Relaxed surfaces of HfNiW3O12 (R-3)

Miller indices refer to the conventional cell with roughly a = 9.5 Å, c = 24.5 Å. A slab's termination, or an adsorbate's site, needn't be the most stable one. Unless it was free, the lattice is the bulk crystal's, which may come from another functional.

A (01-12) slab with OH added as an adsorbate (1 H, 4 Hf, 4 Ni, 49 O and 12 W atoms, net moment 9 μB), relaxed in r2SCAN with the first 34 atoms held:
70
Lattice="9.4059 0 0 0 9.7812 0 0 0 28.6786" pbc="T T F"
O 4.148 1.468 6.351
O 1 7.054 6.37
O 1.523 1.615 7.624
O 1.072 4.394 7.631
W 3.285 1.137 7.783
W 1.468 6.213 7.785
O 3.209 6.426 8.079
O 3.407 9.201 8.168
Hf 0.128 2.834 8.395
O 8.288 1.185 8.47
O 7.825 3.988 8.478
Ni 4.622 7.677 8.481
O 6.17 8.958 8.454
O 5.941 6.208 8.567
O 4.008 2.101 9.151
O 0.53 6.841 9.151
W 7.283 0.064 9.473
W 6.82 5.057 9.538
O 0.572 2.951 10.313
O 4.345 7.824 10.437
O 8.281 8.756 10.406
O 5.675 4.021 10.466
O 6.309 1.079 10.605
O 7.832 5.886 10.698
Ni 9.392 7.162 11.016
Hf 4.713 2.321 11.06
O 1.639 8.276 11.364
O 3.603 0.624 11.561
W 3.331 8.622 11.628
O 3.099 3.45 11.711
O 1.065 5.489 11.673
W 1.335 3.774 11.772
O 8.757 7.379 12.937
O 3.846 8.036 13.248
O 5.574 2.472 12.93
O 0.62 3.145 13.233
W 8.076 6.786 14.422
O 6.312 7.108 14.473
W 6.013 1.95 14.594
O 8.358 5.078 14.59
O 5.782 0.155 14.651
O 7.682 2.367 14.922
Hf 4.691 8.226 15.112
Ni 0.02 3.387 15.178
O 1.595 4.67 15.393
O 3.058 9.429 15.535
O 4.866 2.735 15.671
O 3.758 6.513 15.716
O 1.149 1.799 15.769
O 8.842 7.67 15.844
W 2.577 5.479 16.592
W 2.152 0.7 16.685
O 5.358 8.481 17.042
O 9.057 3.702 17.112
O 6.248 4.315 17.45
O 6.2 1.441 17.61
O 3.415 4.316 17.579
O 1.559 6.555 17.639
O 3.322 1.542 17.671
Ni 4.832 2.93 17.724
O 1.146 9.383 17.723
Hf 9.301 7.753 17.753
W 7.85 4.406 18.202
W 6.176 9.567 18.253
O 8.311 6.185 18.486
O 7.889 8.979 18.496
O 4.874 2.984 19.541
O 7.777 3.513 19.677
O 5.322 9.537 19.725
H 5.804 3.012 19.853

A (01-12) slab with OH added as an adsorbate (1 H, 4 Hf, 4 Ni, 49 O and 12 W atoms, net moment 7 μB), relaxed in r2SCAN with the first 34 atoms held:
70
Lattice="9.4059 0 0 0 9.7812 0 0 0 28.6786" pbc="T T F"
O 4.148 1.468 6.351
O 1 7.054 6.37
O 1.523 1.615 7.624
O 1.072 4.394 7.631
W 3.285 1.137 7.783
W 1.468 6.213 7.785
O 3.209 6.426 8.079
O 3.407 9.201 8.168
Hf 0.128 2.834 8.395
O 8.288 1.185 8.47
O 7.825 3.988 8.478
Ni 4.622 7.677 8.481
O 6.17 8.958 8.454
O 5.941 6.208 8.567
O 4.008 2.101 9.151
O 0.53 6.841 9.151
W 7.283 0.064 9.473
W 6.82 5.057 9.538
O 0.572 2.951 10.313
O 4.345 7.824 10.437
O 8.281 8.756 10.406
O 5.675 4.021 10.466
O 6.309 1.079 10.605
O 7.832 5.886 10.698
Ni 9.392 7.162 11.016
Hf 4.713 2.321 11.06
O 1.639 8.276 11.364
O 3.603 0.624 11.561
W 3.331 8.622 11.628
O 3.099 3.45 11.711
O 1.065 5.489 11.673
W 1.335 3.774 11.772
O 8.757 7.379 12.937
O 3.846 8.036 13.248
O 5.619 2.468 12.899
O 0.601 3.158 13.229
W 8.182 6.858 14.508
W 5.994 1.972 14.571
O 5.765 0.192 14.692
O 8.385 5.123 14.659
O 6.402 7.236 14.673
O 7.647 2.398 14.93
Hf 4.693 8.213 15.105
Ni 9.385 3.429 15.157
O 1.637 4.593 15.396
O 3.063 9.529 15.41
O 4.784 2.816 15.563
O 1.132 1.844 15.694
O 3.738 6.502 15.717
O 9.076 7.673 15.827
W 2.162 0.755 16.581
W 2.588 5.43 16.591
O 8.907 3.643 17.081
O 5.088 8.586 17.102
Ni 4.691 2.907 17.52
O 3.349 1.614 17.626
O 5.982 1.586 17.625
O 5.998 4.16 17.626
O 3.434 4.258 17.639
O 1.528 6.434 17.599
O 1.183 9.44 17.581
Hf 9.35 7.786 18.04
W 7.725 4.426 18.138
O 8.037 6.221 18.092
O 7.766 9.108 18.14
W 6.058 9.648 18.199
O 7.983 3.823 19.718
O 5.434 9.501 19.777
O 0.38 7.803 19.879
H 0.708 7.727 20.77

A (01-12) slab (4 Hf, 4 Ni, 48 O and 12 W atoms, net moment 8 μB), relaxed in r2SCAN with the first 34 atoms held:
68
Lattice="9.4059 0 0 0 9.7812 0 0 0 28.6786" pbc="T T F"
O 4.148 1.468 6.351
O 1 7.054 6.37
O 1.523 1.615 7.624
O 1.072 4.394 7.631
W 3.285 1.137 7.783
W 1.468 6.213 7.785
O 3.209 6.426 8.079
O 3.407 9.201 8.168
Hf 0.128 2.834 8.395
O 8.288 1.185 8.47
O 7.825 3.988 8.478
Ni 4.622 7.677 8.481
O 6.17 8.958 8.454
O 5.941 6.208 8.567
O 4.008 2.101 9.151
O 0.53 6.841 9.151
W 7.283 0.064 9.473
W 6.82 5.057 9.538
O 0.572 2.951 10.313
O 4.345 7.824 10.437
O 8.281 8.756 10.406
O 5.675 4.021 10.466
O 6.309 1.079 10.605
O 7.832 5.886 10.698
Ni 9.392 7.162 11.016
Hf 4.713 2.321 11.06
O 1.639 8.276 11.364
O 3.603 0.624 11.561
W 3.331 8.622 11.628
O 3.099 3.45 11.711
O 1.065 5.489 11.673
W 1.335 3.774 11.772
O 8.757 7.379 12.937
O 3.846 8.036 13.248
O 5.556 2.482 12.933
O 0.65 3.136 13.241
W 8.07 6.74 14.405
O 8.339 5.025 14.499
O 6.305 7.064 14.465
O 5.806 0.108 14.614
W 6.076 1.892 14.55
O 7.767 2.239 14.811
Hf 4.694 8.196 15.118
Ni 0.012 3.354 15.161
O 1.572 4.631 15.48
O 3.099 9.44 15.575
O 5.065 2.685 15.747
O 3.73 6.497 15.712
O 1.122 1.759 15.773
O 8.83 7.559 15.867
W 2.585 5.46 16.639
W 2.121 0.671 16.705
O 8.868 3.677 17.023
O 5.404 8.415 17.025
O 3.466 4.309 17.609
O 3.23 1.561 17.726
Ni 4.781 2.837 17.703
O 1.581 6.528 17.7
O 1.116 9.329 17.709
Hf 9.277 7.68 17.784
O 5.99 1.311 18.027
O 6.195 4.089 18.107
W 7.937 4.302 18.394
W 6.12 9.373 18.4
O 8.333 6.121 18.55
O 7.884 8.901 18.558
O 8.411 3.458 19.806
O 5.257 9.028 19.829

A (01-12) slab (4 Hf, 4 Ni, 48 O and 12 W atoms, net moment 8 μB), relaxed in HSE06+D4 with the first 34 atoms held:
68
Lattice="9.4059 0 0 0 9.7812 0 0 0 28.6786" pbc="T T F"
O 4.148 1.468 6.351
O 1 7.054 6.37
O 1.523 1.615 7.624
O 1.072 4.394 7.631
W 3.285 1.137 7.783
W 1.468 6.213 7.785
O 3.209 6.426 8.079
O 3.407 9.201 8.168
Hf 0.128 2.834 8.395
O 8.288 1.185 8.47
O 7.825 3.988 8.478
Ni 4.622 7.677 8.481
O 6.17 8.958 8.454
O 5.941 6.208 8.567
O 4.008 2.101 9.151
O 0.53 6.841 9.151
W 7.283 0.064 9.473
W 6.82 5.057 9.538
O 0.572 2.951 10.313
O 4.345 7.824 10.437
O 8.281 8.756 10.406
O 5.675 4.021 10.466
O 6.309 1.079 10.605
O 7.832 5.886 10.698
Ni 9.392 7.162 11.016
Hf 4.713 2.321 11.06
O 1.639 8.276 11.364
O 3.603 0.624 11.561
W 3.331 8.622 11.628
O 3.099 3.45 11.711
O 1.065 5.489 11.673
W 1.335 3.774 11.772
O 8.757 7.379 12.937
O 3.846 8.036 13.248
O 5.551 2.472 12.93
O 0.653 3.132 13.224
W 8.071 6.74 14.392
W 6.077 1.878 14.535
O 8.339 5.036 14.487
O 6.315 7.065 14.454
O 5.799 0.104 14.608
O 7.763 2.21 14.776
Hf 4.701 8.184 15.107
Ni 0.01 3.329 15.154
O 1.598 4.602 15.486
O 3.11 9.425 15.582
O 1.117 1.708 15.742
O 5.098 2.675 15.737
O 3.733 6.481 15.683
O 8.833 7.55 15.848
W 2.604 5.452 16.62
W 2.117 0.651 16.688
O 8.852 3.646 17.016
O 5.409 8.386 17.014
O 3.49 4.329 17.599
O 3.197 1.567 17.697
Ni 4.789 2.826 17.708
O 1.594 6.521 17.661
O 1.12 9.313 17.689
Hf 9.286 7.664 17.762
O 5.963 1.257 18.046
O 6.222 4.052 18.154
W 7.96 4.279 18.395
W 6.119 9.328 18.392
O 8.353 6.095 18.514
O 7.882 8.874 18.525
O 8.474 3.458 19.796
O 5.272 8.952 19.813

A (01-12) slab with OH added as an adsorbate (1 H, 4 Hf, 4 Ni, 49 O and 12 W atoms, net moment 7 μB), relaxed in HSE06+D4 with the first 34 atoms held:
70
Lattice="9.4059 0 0 0 9.7812 0 0 0 28.6786" pbc="T T F"
O 4.148 1.468 6.351
O 1 7.054 6.37
O 1.523 1.615 7.624
O 1.072 4.394 7.631
W 3.285 1.137 7.783
W 1.468 6.213 7.785
O 3.209 6.426 8.079
O 3.407 9.201 8.168
Hf 0.128 2.834 8.395
O 8.288 1.185 8.47
O 7.825 3.988 8.478
Ni 4.622 7.677 8.481
O 6.17 8.958 8.454
O 5.941 6.208 8.567
O 4.008 2.101 9.151
O 0.53 6.841 9.151
W 7.283 0.064 9.473
W 6.82 5.057 9.538
O 0.572 2.951 10.313
O 4.345 7.824 10.437
O 8.281 8.756 10.406
O 5.675 4.021 10.466
O 6.309 1.079 10.605
O 7.832 5.886 10.698
Ni 9.392 7.162 11.016
Hf 4.713 2.321 11.06
O 1.639 8.276 11.364
O 3.603 0.624 11.561
W 3.331 8.622 11.628
O 3.099 3.45 11.711
O 1.065 5.489 11.673
W 1.335 3.774 11.772
O 8.757 7.379 12.937
O 3.846 8.036 13.248
O 5.613 2.475 12.895
O 0.609 3.146 13.212
W 6.015 1.941 14.542
W 8.19 6.846 14.494
O 8.405 5.123 14.64
O 5.784 0.168 14.652
O 6.414 7.213 14.658
O 7.66 2.347 14.898
Ni 9.394 3.402 15.148
Hf 4.715 8.198 15.091
O 1.685 4.557 15.386
O 3.099 9.524 15.424
O 4.858 2.754 15.592
O 1.134 1.786 15.679
O 3.748 6.489 15.693
O 9.08 7.661 15.804
W 2.169 0.729 16.576
W 2.619 5.409 16.566
O 8.898 3.614 17.076
O 5.131 8.556 17.08
O 3.315 1.628 17.617
Ni 4.698 2.87 17.559
O 3.481 4.254 17.605
O 1.544 6.401 17.555
O 1.207 9.401 17.565
O 6.022 4.083 17.704
O 5.93 1.524 17.769
O 8.037 6.195 18.03
Hf 9.366 7.751 18.008
W 7.752 4.406 18.146
O 7.795 9.088 18.112
W 6.079 9.57 18.227
O 8.08 3.863 19.724
O 0.376 7.73 19.848
O 5.482 9.298 19.789
H 0.61 7.603 20.76
